Relaxed structures from a DFT study of interstitial O at the P core of the Lomer edge dislocation in GaP (F-43m)

They can include metastable forms and reference structures, such as a clean host or a free molecule. Learned potentials proposed many of the starting structures, and made any amorphous part.

The host after the guest has left (280 Ga and 280 P atoms), relaxed in r2SCAN:
560
Lattice="19.1433 -19.3605 -1.9294 19.1434 19.3605 1.9258 0 0 15.4207" pbc="T T T"
Ga 19.169 -17.307 -0.003
P 17.365 -15.873 -0.003
P 21.184 -15.926 -0.004
Ga 19.655 -11.777 -0.003
Ga 23.492 -11.811 -0.004
Ga 15.907 -11.675 -0.003
Ga 12.145 -11.511 -0.003
P 25.491 -10.463 -0.004
P 21.592 -10.394 -0.004
P 10.207 -10.259 -0.002
P 14.077 -10.266 -0.003
P 17.82 -10.342 -0.003
Ga 8.295 -6.419 -0.002
Ga 12.119 -6.418 -0.002
Ga 15.87 -6.315 -0.003
Ga 19.591 -6.227 -0.003
Ga 23.449 -6.214 -0.004
Ga 27.378 -6.133 -0.004
Ga 31.323 -6.133 -0.004
P 10.207 -5.164 -0.002
P 6.459 -5.028 -0.002
P 13.954 -5.028 -0.003
P 17.656 -4.845 -0.003
P 21.468 -4.833 -0.003
P 25.354 -4.777 -0.004
P 33.347 -4.777 -0.004
P 29.35 -4.662 -0.004
Ga 8.996 -1.194 -0.002
Ga 11.417 -1.194 -0.002
Ga 5.324 -0.796 -0.002
Ga 15.089 -0.795 -0.003
Ga 1.469 -0.72 -0.001
Ga 18.944 -0.72 -0.003
Ga 22.829 -0.675 -0.003
Ga 35.872 -0.675 -0.005
Ga 26.781 -0.581 -0.004
Ga 31.92 -0.58 -0.004
P 18.788 -18.653 1.925
Ga 21.396 -14.559 1.924
Ga 17.583 -14.513 1.924
P 23.405 -13.208 1.924
P 19.542 -13.145 1.924
P 15.836 -13 1.925
Ga 10.207 -8.968 1.925
Ga 14.067 -8.972 1.925
Ga 17.822 -9.002 1.925
Ga 21.597 -9.004 1.924
Ga 25.483 -9.031 1.924
P 8.272 -7.709 1.926
P 12.141 -7.709 1.925
P 15.946 -7.63 1.925
P 19.689 -7.596 1.924
P 23.53 -7.619 1.924
P 27.417 -7.57 1.924
Ga 10.207 -3.885 1.925
Ga 6.577 -3.72 1.926
Ga 13.837 -3.72 1.925
Ga 17.464 -3.488 1.924
Ga 21.284 -3.458 1.924
Ga 25.222 -3.378 1.924
Ga 33.479 -3.378 1.923
Ga 29.351 -3.23 1.924
P 8.451 -2.432 1.925
P 11.963 -2.433 1.925
P 4.918 -2.133 1.926
P 15.495 -2.133 1.925
P 19.283 -2.07 1.924
P 23.143 -2.038 1.924
P 35.557 -2.038 1.923
P 27.151 -1.933 1.924
P 31.55 -1.933 1.923
Ga 7.858 1.826 1.926
Ga 12.555 1.826 1.925
Ga 3.885 2.007 1.926
Ga 16.529 2.007 1.925
Ga 20.388 2.053 1.924
Ga 24.173 2.113 1.924
Ga 34.527 2.114 1.923
Ga 27.7 2.569 1.923
Ga 31.001 2.569 1.924
P 10.207 2.979 1.925
P 5.989 3.325 1.926
P 14.425 3.324 1.925
P 18.373 3.435 1.925
P 22.192 3.486 1.925
P 25.757 3.765 1.924
P 32.944 3.765 1.923
P 29.35 4.115 1.924
Ga 8.268 7.409 1.925
Ga 12.146 7.409 1.925
Ga 16.065 7.549 1.925
Ga 19.902 7.583 1.925
Ga 23.649 7.685 1.924
Ga 27.412 7.849 1.924
P 10.207 8.876 1.925
P 14.066 8.897 1.925
P 17.965 8.966 1.925
P 21.737 9.019 1.924
P 25.48 9.095 1.924
Ga 23.687 13.046 1.924
Ga 16.109 13.146 1.925
Ga 19.966 13.133 1.925
P 18.089 14.528 1.925
P 21.9 14.515 1.925
Ga 19.169 -17.307 3.852
P 17.365 -15.874 3.852
P 21.183 -15.926 3.852
Ga 19.655 -11.777 3.852
Ga 23.492 -11.811 3.851
Ga 15.907 -11.675 3.852
Ga 12.145 -11.511 3.853
P 25.491 -10.463 3.851
P 21.592 -10.394 3.851
P 10.207 -10.259 3.853
P 14.077 -10.266 3.852
P 17.82 -10.342 3.852
Ga 8.295 -6.419 3.853
Ga 12.119 -6.418 3.853
Ga 15.87 -6.315 3.852
Ga 19.591 -6.227 3.852
Ga 23.449 -6.214 3.851
Ga 27.378 -6.133 3.851
Ga 31.323 -6.133 3.851
P 10.206 -5.164 3.853
P 6.459 -5.028 3.853
P 13.954 -5.028 3.853
P 17.656 -4.845 3.852
P 21.468 -4.833 3.852
P 25.354 -4.776 3.851
P 33.347 -4.777 3.851
P 29.35 -4.662 3.851
Ga 8.996 -1.194 3.853
Ga 11.417 -1.194 3.853
Ga 5.324 -0.796 3.854
Ga 15.089 -0.796 3.852
Ga 1.469 -0.72 3.854
Ga 18.944 -0.72 3.852
Ga 22.829 -0.675 3.852
Ga 35.871 -0.675 3.85
Ga 26.781 -0.581 3.851
Ga 31.92 -0.581 3.851
P 7.425 0.51 3.853
P 12.988 0.51 3.853
P 3.519 0.661 3.854
P 16.894 0.661 3.852
P 20.769 0.707 3.852
P 24.656 0.779 3.852
P 34.045 0.78 3.85
P 28.23 1.289 3.851
P 30.471 1.288 3.851
Ga 10.207 4.445 3.853
Ga 6.15 4.708 3.853
Ga 14.263 4.708 3.853
Ga 18.161 4.802 3.852
Ga 21.975 4.847 3.852
Ga 25.659 5.088 3.851
Ga 33.042 5.088 3.851
Ga 29.35 5.362 3.851
P 8.247 5.964 3.853
P 12.167 5.963 3.853
P 16.152 6.153 3.853
P 20.015 6.215 3.852
P 23.721 6.36 3.852
P 27.417 6.566 3.851
P 31.283 6.567 3.851
Ga 10.207 10.32 3.853
Ga 14.074 10.329 3.853
Ga 17.96 10.356 3.852
Ga 21.735 10.359 3.852
Ga 25.49 10.388 3.852
P 16.028 11.741 3.853
P 23.611 11.73 3.852
P 12.14 11.791 3.853
P 19.868 11.764 3.852
Ga 18.273 15.903 3.852
Ga 22.093 15.872 3.852
P 20.273 17.29 3.852
P 18.788 -18.653 5.78
Ga 21.396 -14.559 5.779
Ga 17.583 -14.513 5.78
P 23.405 -13.208 5.779
P 19.542 -13.145 5.779
P 15.836 -13 5.78
Ga 10.207 -8.968 5.78
Ga 14.067 -8.972 5.78
Ga 17.822 -9.002 5.78
Ga 21.597 -9.004 5.779
Ga 25.483 -9.031 5.779
P 8.272 -7.709 5.781
P 12.141 -7.709 5.78
P 15.946 -7.63 5.78
P 19.689 -7.596 5.779
P 23.53 -7.619 5.779
P 27.417 -7.57 5.779
Ga 10.207 -3.885 5.78
Ga 6.577 -3.72 5.781
Ga 13.837 -3.72 5.78
Ga 17.464 -3.488 5.78
Ga 21.284 -3.458 5.779
Ga 25.222 -3.378 5.779
Ga 33.479 -3.379 5.779
Ga 29.351 -3.23 5.779
P 8.451 -2.432 5.78
P 11.963 -2.433 5.781
P 4.918 -2.133 5.781
P 15.495 -2.133 5.78
P 19.283 -2.07 5.78
P 23.143 -2.038 5.779
P 35.557 -2.038 5.778
P 27.151 -1.933 5.779
P 31.55 -1.934 5.778
Ga 7.858 1.826 5.781
Ga 12.555 1.826 5.78
Ga 3.885 2.007 5.781
Ga 16.529 2.007 5.78
Ga 20.388 2.053 5.779
Ga 24.174 2.113 5.779
Ga 34.527 2.114 5.778
Ga 27.7 2.57 5.779
Ga 31.001 2.569 5.779
P 10.207 2.979 5.78
P 5.989 3.325 5.781
P 14.425 3.324 5.78
P 18.373 3.435 5.78
P 22.192 3.486 5.78
P 25.757 3.765 5.779
P 32.944 3.766 5.778
P 29.35 4.115 5.779
Ga 8.268 7.409 5.781
Ga 12.146 7.409 5.78
Ga 16.065 7.549 5.78
Ga 19.902 7.583 5.78
Ga 23.649 7.685 5.779
Ga 27.412 7.849 5.779
P 10.207 8.876 5.78
P 14.066 8.897 5.78
P 17.965 8.966 5.78
P 21.737 9.019 5.779
P 25.48 9.095 5.779
Ga 23.687 13.046 5.779
Ga 16.109 13.146 5.78
Ga 19.966 13.133 5.78
P 18.089 14.528 5.78
P 21.9 14.515 5.78
Ga 19.169 -17.307 7.707
P 17.365 -15.874 7.707
P 21.184 -15.926 7.707
Ga 19.655 -11.777 7.707
Ga 23.492 -11.811 7.707
Ga 15.907 -11.675 7.708
Ga 12.145 -11.511 7.708
P 25.491 -10.463 7.706
P 21.592 -10.394 7.707
P 10.207 -10.259 7.708
P 14.077 -10.266 7.708
P 17.82 -10.342 7.707
Ga 8.295 -6.419 7.708
Ga 12.119 -6.418 7.708
Ga 15.87 -6.315 7.708
Ga 19.591 -6.227 7.707
Ga 23.449 -6.214 7.707
Ga 27.378 -6.133 7.706
Ga 31.323 -6.133 7.706
P 10.206 -5.164 7.708
P 6.459 -5.028 7.708
P 13.954 -5.028 7.708
P 17.656 -4.845 7.707
P 21.468 -4.833 7.707
P 25.354 -4.777 7.706
P 33.347 -4.777 7.706
P 29.35 -4.662 7.706
Ga 8.996 -1.194 7.708
Ga 11.417 -1.194 7.708
Ga 5.324 -0.796 7.709
Ga 15.089 -0.795 7.707
Ga 1.469 -0.72 7.709
Ga 18.944 -0.72 7.707
Ga 22.829 -0.675 7.707
Ga 35.871 -0.675 7.706
Ga 26.781 -0.581 7.707
Ga 31.92 -0.581 7.706
P 7.425 0.51 7.708
P 12.988 0.51 7.708
P 3.519 0.661 7.709
P 16.894 0.661 7.707
P 20.769 0.707 7.707
P 24.656 0.779 7.707
P 34.045 0.78 7.706
P 28.23 1.289 7.706
P 30.471 1.288 7.706
Ga 10.207 4.445 7.708
Ga 6.15 4.708 7.708
Ga 14.263 4.708 7.708
Ga 18.161 4.802 7.707
Ga 21.975 4.847 7.707
Ga 25.659 5.088 7.707
Ga 33.042 5.088 7.706
Ga 29.35 5.362 7.706
P 8.247 5.964 7.708
P 12.167 5.963 7.708
P 16.152 6.153 7.708
P 20.015 6.215 7.707
P 23.721 6.36 7.707
P 27.417 6.567 7.707
P 31.283 6.567 7.706
Ga 10.207 10.32 7.708
Ga 14.074 10.329 7.708
Ga 17.96 10.356 7.708
Ga 21.735 10.359 7.707
Ga 25.49 10.388 7.707
P 16.028 11.741 7.708
P 23.611 11.73 7.707
P 12.14 11.791 7.708
P 19.868 11.764 7.707
Ga 18.273 15.903 7.708
Ga 22.093 15.872 7.707
P 20.273 17.29 7.707
P 18.788 -18.653 9.635
Ga 21.396 -14.559 9.634
Ga 17.583 -14.513 9.635
P 23.405 -13.208 9.634
P 19.542 -13.145 9.635
P 15.836 -13 9.635
Ga 10.207 -8.968 9.636
Ga 14.067 -8.972 9.635
Ga 17.822 -9.002 9.635
Ga 21.597 -9.004 9.634
Ga 25.483 -9.031 9.634
P 8.272 -7.709 9.636
P 12.141 -7.709 9.635
P 15.946 -7.63 9.635
P 19.689 -7.596 9.635
P 23.53 -7.619 9.634
P 27.417 -7.57 9.634
Ga 10.207 -3.885 9.636
Ga 6.577 -3.72 9.636
Ga 13.837 -3.72 9.635
Ga 17.464 -3.488 9.635
Ga 21.284 -3.458 9.634
Ga 25.222 -3.378 9.634
Ga 33.479 -3.379 9.634
Ga 29.351 -3.23 9.634
P 8.451 -2.432 9.636
P 11.963 -2.433 9.636
P 4.918 -2.133 9.636
P 15.495 -2.133 9.635
P 19.283 -2.07 9.635
P 23.143 -2.038 9.634
P 35.557 -2.038 9.633
P 27.151 -1.933 9.634
P 31.55 -1.934 9.634
Ga 7.858 1.826 9.636
Ga 12.555 1.826 9.635
Ga 3.885 2.007 9.636
Ga 16.529 2.007 9.635
Ga 20.388 2.053 9.635
Ga 24.174 2.113 9.635
Ga 34.527 2.114 9.633
Ga 27.7 2.57 9.634
Ga 31.001 2.569 9.634
P 10.207 2.979 9.636
P 5.989 3.325 9.636
P 14.425 3.324 9.635
P 18.373 3.435 9.635
P 22.192 3.486 9.635
P 25.757 3.765 9.634
P 32.944 3.765 9.634
P 29.35 4.115 9.634
Ga 8.268 7.409 9.636
Ga 12.146 7.409 9.636
Ga 16.065 7.549 9.635
Ga 19.902 7.583 9.635
Ga 23.65 7.685 9.634
Ga 27.412 7.849 9.634
P 10.207 8.876 9.636
P 14.066 8.897 9.636
P 17.965 8.966 9.635
P 21.737 9.019 9.634
P 25.48 9.095 9.634
Ga 23.686 13.046 9.634
Ga 16.109 13.146 9.635
Ga 19.966 13.133 9.635
P 18.089 14.528 9.635
P 21.9 14.515 9.635
Ga 19.169 -17.307 11.562
P 17.365 -15.873 11.562
P 21.184 -15.926 11.562
Ga 19.655 -11.777 11.562
Ga 23.492 -11.811 11.562
Ga 15.907 -11.675 11.563
Ga 12.145 -11.511 11.563
P 25.491 -10.463 11.562
P 21.592 -10.394 11.562
P 10.207 -10.259 11.563
P 14.077 -10.266 11.563
P 17.82 -10.342 11.563
Ga 8.295 -6.419 11.563
Ga 12.119 -6.418 11.563
Ga 15.87 -6.315 11.563
Ga 19.591 -6.227 11.562
Ga 23.449 -6.214 11.562
Ga 27.378 -6.133 11.562
Ga 31.323 -6.133 11.561
P 10.206 -5.164 11.563
P 6.459 -5.028 11.563
P 13.954 -5.028 11.563
P 17.656 -4.845 11.562
P 21.468 -4.833 11.562
P 25.354 -4.776 11.562
P 33.347 -4.777 11.561
P 29.35 -4.662 11.561
Ga 8.996 -1.194 11.563
Ga 11.417 -1.194 11.563
Ga 5.324 -0.796 11.564
Ga 15.089 -0.796 11.563
Ga 1.469 -0.72 11.564
Ga 18.944 -0.72 11.562
Ga 22.829 -0.675 11.562
Ga 35.871 -0.675 11.561
Ga 26.781 -0.581 11.562
Ga 31.92 -0.581 11.561
P 7.425 0.51 11.564
P 12.988 0.51 11.563
P 3.519 0.661 11.564
P 16.894 0.661 11.562
P 20.769 0.707 11.562
P 24.656 0.779 11.562
P 34.045 0.78 11.561
P 28.23 1.288 11.561
P 30.471 1.288 11.561
Ga 10.207 4.445 11.563
Ga 6.15 4.708 11.564
Ga 14.263 4.708 11.563
Ga 18.161 4.802 11.563
Ga 21.975 4.847 11.562
Ga 25.659 5.088 11.562
Ga 33.042 5.088 11.561
Ga 29.35 5.362 11.562
P 8.247 5.964 11.563
P 12.167 5.963 11.563
P 16.152 6.153 11.563
P 20.015 6.215 11.562
P 23.721 6.36 11.562
P 27.417 6.566 11.562
P 31.283 6.567 11.561
Ga 10.207 10.32 11.563
Ga 14.074 10.329 11.563
Ga 17.96 10.356 11.563
Ga 21.735 10.359 11.562
Ga 25.49 10.388 11.562
P 16.028 11.741 11.563
P 23.611 11.73 11.562
P 12.14 11.791 11.563
P 19.868 11.764 11.562
Ga 18.273 15.903 11.563
Ga 22.093 15.872 11.562
P 20.273 17.29 11.562
P 18.788 -18.653 13.49
Ga 21.396 -14.559 13.49
Ga 17.583 -14.513 13.49
P 23.405 -13.208 13.489
P 19.542 -13.145 13.49
P 15.836 -13 13.49
Ga 10.207 -8.968 13.491
Ga 14.067 -8.972 13.49
Ga 17.822 -9.002 13.49
Ga 21.597 -9.004 13.489
Ga 25.483 -9.031 13.489
P 8.272 -7.709 13.491
P 12.141 -7.709 13.491
P 15.946 -7.63 13.49
P 19.689 -7.596 13.49
P 23.53 -7.619 13.489
P 27.417 -7.57 13.489
Ga 10.207 -3.885 13.491
Ga 6.577 -3.72 13.491
Ga 13.837 -3.72 13.491
Ga 17.464 -3.488 13.49
Ga 21.284 -3.458 13.49
Ga 25.222 -3.378 13.489
Ga 33.479 -3.378 13.489
Ga 29.351 -3.23 13.489
P 8.451 -2.432 13.491
P 11.963 -2.433 13.491
P 4.918 -2.133 13.492
P 15.495 -2.133 13.49
P 19.283 -2.07 13.49
P 23.143 -2.038 13.49
P 35.557 -2.038 13.488
P 27.151 -1.933 13.489
P 31.55 -1.933 13.489
Ga 7.858 1.826 13.491
Ga 12.555 1.826 13.491
Ga 3.885 2.007 13.492
Ga 16.529 2.007 13.49
Ga 20.388 2.053 13.49
Ga 24.174 2.113 13.49
Ga 34.528 2.114 13.488
Ga 27.7 2.569 13.489
Ga 31.001 2.569 13.489
P 10.207 2.979 13.491
P 5.989 3.325 13.491
P 14.425 3.324 13.491
P 18.373 3.435 13.49
P 22.192 3.486 13.49
P 25.757 3.765 13.489
P 32.944 3.765 13.489
P 29.35 4.115 13.489
Ga 8.268 7.409 13.491
Ga 12.146 7.409 13.491
Ga 16.065 7.549 13.491
Ga 19.902 7.583 13.49
Ga 23.65 7.685 13.489
Ga 27.412 7.849 13.489
P 10.207 8.876 13.491
P 14.066 8.897 13.491
P 17.965 8.966 13.49
P 21.737 9.019 13.49
P 25.48 9.095 13.489
Ga 23.687 13.046 13.49
Ga 16.109 13.146 13.491
Ga 19.966 13.133 13.49
P 18.089 14.528 13.49
P 21.9 14.515 13.49
P 7.425 0.51 15.419
P 12.988 0.51 15.418
P 3.519 0.661 15.419
P 16.894 0.661 15.418
P 20.769 0.707 15.417
P 24.656 0.779 15.417
P 34.046 0.78 15.416
P 28.23 1.289 15.417
P 30.47 1.289 15.417
Ga 10.207 4.445 15.419
Ga 6.15 4.708 15.419
Ga 14.263 4.708 15.418
Ga 18.161 4.802 15.418
Ga 21.975 4.847 15.418
Ga 25.659 5.088 15.417
Ga 33.042 5.088 15.416
Ga 29.35 5.362 15.417
P 8.247 5.964 15.419
P 12.167 5.963 15.418
P 16.152 6.153 15.418
P 20.015 6.215 15.418
P 23.721 6.36 15.417
P 27.417 6.566 15.417
P 31.283 6.567 15.416
Ga 10.207 10.32 15.418
Ga 14.074 10.329 15.418
Ga 17.96 10.356 15.418
Ga 21.735 10.359 15.417
Ga 25.49 10.388 15.417
P 16.028 11.741 15.418
P 23.611 11.73 15.417
P 12.14 11.791 15.418
P 19.868 11.764 15.418
Ga 18.273 15.903 15.418
Ga 22.093 15.872 15.418
P 20.273 17.29 15.418
